Relaxed point defects in HfY4N5 (P-3m1)

Each is one defect in a periodic cell, named by the atoms that it adds and removes. Nearby atoms may have rearranged, and its site needn't be the most stable one. Unless it was free, the lattice is the bulk crystal's, which may come from another functional.

O in place of one N atom (Hf21N104OY84), relaxed in r2SCAN:
210
Lattice="-8.5078 -2.9472 0 6.8062 -5.8943 0 0 0 41.724" pbc="T T T"
Hf -3.403 -5.894 0
Hf 0.001 -5.894 0
Hf 3.404 -5.894 0
Hf -5.105 -2.947 0
Hf -1.702 -2.947 0.001
Hf 1.702 -2.947 0
Hf 0 0 0
N -1.701 -6.877 1.266
N 1.702 -6.877 1.266
N -6.806 -3.929 1.267
N -3.403 -3.929 1.267
N 0 -3.929 1.266
N 3.403 -3.929 1.266
N -1.701 -0.982 1.267
Hf 0 -7.859 2.506
Hf -5.104 -4.912 2.505
Hf -1.701 -4.912 2.506
Hf 1.702 -4.912 2.506
Hf 5.105 -4.912 2.506
Hf -3.403 -1.965 2.505
Hf 0.001 -1.964 2.505
N -3.402 -5.894 3.704
N 0.001 -5.894 3.703
N 3.404 -5.894 3.703
N -8.507 -2.947 3.703
N -5.104 -2.947 3.703
N -1.701 -2.947 3.703
N 1.702 -2.947 3.704
Y -1.7 -6.876 5.251
Y 1.703 -6.876 5.251
Y -6.805 -3.929 5.251
Y -3.402 -3.929 5.251
Y 0.001 -3.929 5.251
Y 3.404 -3.929 5.251
Y -1.7 -0.982 5.251
N 0.001 -7.859 6.582
N -5.104 -4.911 6.582
N -1.701 -4.911 6.582
N 1.703 -4.911 6.582
N 5.106 -4.911 6.582
N -3.402 -1.964 6.582
N 0.001 -1.964 6.582
Y -3.402 -5.894 8.081
Y 0.001 -5.894 8.081
Y 3.404 -5.894 8.081
Y -8.507 -2.947 8.081
Y -5.104 -2.947 8.081
Y -1.7 -2.947 8.081
Y 1.703 -2.947 8.081
N -1.7 -6.876 9.448
N 1.703 -6.876 9.448
N -6.805 -3.929 9.448
N -3.402 -3.929 9.448
N 0.001 -3.929 9.448
N 3.404 -3.929 9.448
N -1.7 -0.982 9.448
Y 0.001 -7.858 10.915
Y -5.104 -4.911 10.915
Y -1.7 -4.911 10.915
Y 1.703 -4.911 10.915
Y 5.106 -4.911 10.915
Y -3.402 -1.964 10.915
Y 0.001 -1.964 10.915
N -3.402 -5.893 12.31
N 0.002 -5.893 12.31
N 3.404 -5.893 12.31
N -8.506 -2.946 12.309
N -5.103 -2.946 12.31
N -1.7 -2.947 12.31
N 1.703 -2.947 12.31
Y -3.402 -3.929 13.749
Y -1.7 -6.877 13.752
Y 1.702 -6.876 13.751
Y -6.805 -3.928 13.752
Y 0.002 -3.928 13.751
Y 3.405 -3.929 13.751
Y -1.7 -0.981 13.752
N 0.001 -7.856 15.168
N -5.104 -4.912 15.171
N -1.699 -4.911 15.171
N 1.703 -4.911 15.174
N 5.105 -4.912 15.168
N -3.402 -1.963 15.171
N 0.004 -1.965 15.168
Y -3.401 -5.89 16.589
Y 0.001 -5.892 16.587
Y 3.404 -5.894 16.587
Y -8.506 -2.946 16.592
Y -5.1 -2.948 16.589
Y -1.702 -2.948 16.589
Y 1.705 -2.947 16.587
N -1.698 -6.884 18.033
N 1.688 -6.88 18.029
N -6.812 -3.926 18.033
N -3.401 -3.928 18.018
N 0.006 -3.913 18.029
N 3.416 -3.94 18.03
N -1.693 -0.976 18.033
Y 0.027 -7.843 19.415
Y -5.105 -4.904 19.439
Y -1.704 -4.916 19.439
Y 1.704 -4.911 19.439
Y 5.082 -4.897 19.414
Y -3.394 -1.964 19.439
Y 0.003 -1.992 19.414
N -3.387 -5.908 20.863
N -0.004 -5.913 20.862
N 3.424 -5.889 20.862
N -5.123 -2.951 20.863
O -8.506 -2.946 20.862
N -1.694 -2.928 20.863
N 1.69 -2.931 20.862
Y 1.697 -6.875 22.286
Y -1.7 -6.847 22.31
Y -6.779 -3.942 22.31
Y -3.401 -3.928 22.286
Y 0.006 -3.922 22.286
Y 3.408 -3.935 22.286
Y -1.724 -0.996 22.311
N -0.005 -7.864 23.691
N -5.114 -4.9 23.696
N -1.704 -4.926 23.696
N 1.703 -4.911 23.707
N 5.114 -4.914 23.691
N -3.386 -1.96 23.695
N 0 -1.955 23.691
Y -3.403 -5.893 25.137
Y 0.004 -5.892 25.136
Y 3.402 -5.892 25.136
Y -8.506 -2.946 25.133
Y -5.102 -2.945 25.138
Y -1.699 -2.948 25.137
Y 1.703 -2.949 25.136
N -1.702 -6.875 26.557
N 1.703 -6.877 26.554
N -6.803 -3.927 26.557
N -3.402 -3.929 26.551
N 0.001 -3.928 26.554
N 3.405 -3.928 26.554
N -1.7 -0.984 26.557
Y 0.001 -7.859 27.973
Y -5.104 -4.911 27.974
Y -1.7 -4.912 27.974
Y 1.703 -4.911 27.976
Y 5.107 -4.911 27.973
Y -3.401 -1.963 27.974
Y 0.001 -1.963 27.973
N -3.402 -5.893 29.415
N 0.002 -5.893 29.414
N 3.404 -5.894 29.415
N -8.506 -2.946 29.416
N -5.103 -2.947 29.415
N -1.701 -2.946 29.415
N 1.703 -2.947 29.415
Y -1.7 -6.876 30.81
Y 1.703 -6.876 30.81
Y -6.805 -3.929 30.81
Y -3.402 -3.929 30.81
Y 0.001 -3.929 30.81
Y 3.405 -3.929 30.81
Y -1.7 -0.982 30.81
N 0.001 -7.858 32.277
N -5.104 -4.911 32.277
N -1.7 -4.911 32.277
N 1.703 -4.911 32.277
N 5.106 -4.911 32.277
N -3.402 -1.964 32.277
N 0.001 -1.964 32.277
Y -3.402 -5.894 33.644
Y 0.001 -5.894 33.644
Y 3.404 -5.894 33.644
Y -8.507 -2.947 33.644
Y -5.104 -2.947 33.644
Y -1.701 -2.947 33.644
Y 1.703 -2.947 33.644
N -1.701 -6.876 35.143
N 1.702 -6.876 35.143
N -6.805 -3.929 35.142
N -3.402 -3.929 35.143
N 0.001 -3.929 35.143
N 3.404 -3.929 35.143
N -1.701 -0.982 35.142
Y 0.001 -7.858 36.474
Y -5.104 -4.911 36.474
Y -1.7 -4.911 36.474
Y 1.703 -4.911 36.474
Y 5.106 -4.911 36.474
Y -3.402 -1.964 36.474
Y 0.001 -1.964 36.474
N -3.402 -5.894 38.021
N 0.001 -5.894 38.021
N 3.404 -5.894 38.022
N -5.104 -2.947 38.021
N -1.701 -2.946 38.021
N 1.702 -2.947 38.021
N 0 0 38.021
Hf -1.701 -6.877 39.22
Hf 1.702 -6.876 39.219
Hf -6.805 -3.929 39.219
Hf -3.402 -3.929 39.219
Hf 0 -3.929 39.219
Hf 3.403 -3.929 39.219
Hf -1.701 -0.982 39.219
N 0 -7.859 40.458
N -5.104 -4.912 40.459
N -1.701 -4.912 40.458
N 1.702 -4.912 40.458
N 5.105 -4.912 40.458
N -3.403 -1.965 40.458
N 0 -1.964 40.459
